Relaxed crystal structures

Cu2ZnSiTe4 (Pmn21), relaxed in r2SCAN+rVV10:
{"group": "Pmn2_1", "cell": {"a": 8.35, "b": 7.248, "c": 6.917}, "sites": [["Cu", "4b", 0.2518, 0.3276, 0], ["Zn", "2a", 0, 0.8449, -0.0066], ["Si", "2a", 0, 0.1672, 0.4935], ["Te", "2a", 0, 0.8373, 0.3755], ["Te", "2a", 0, 0.1829, 0.8616], ["Te", "4b", 0.2441, 0.341, 0.368]]}
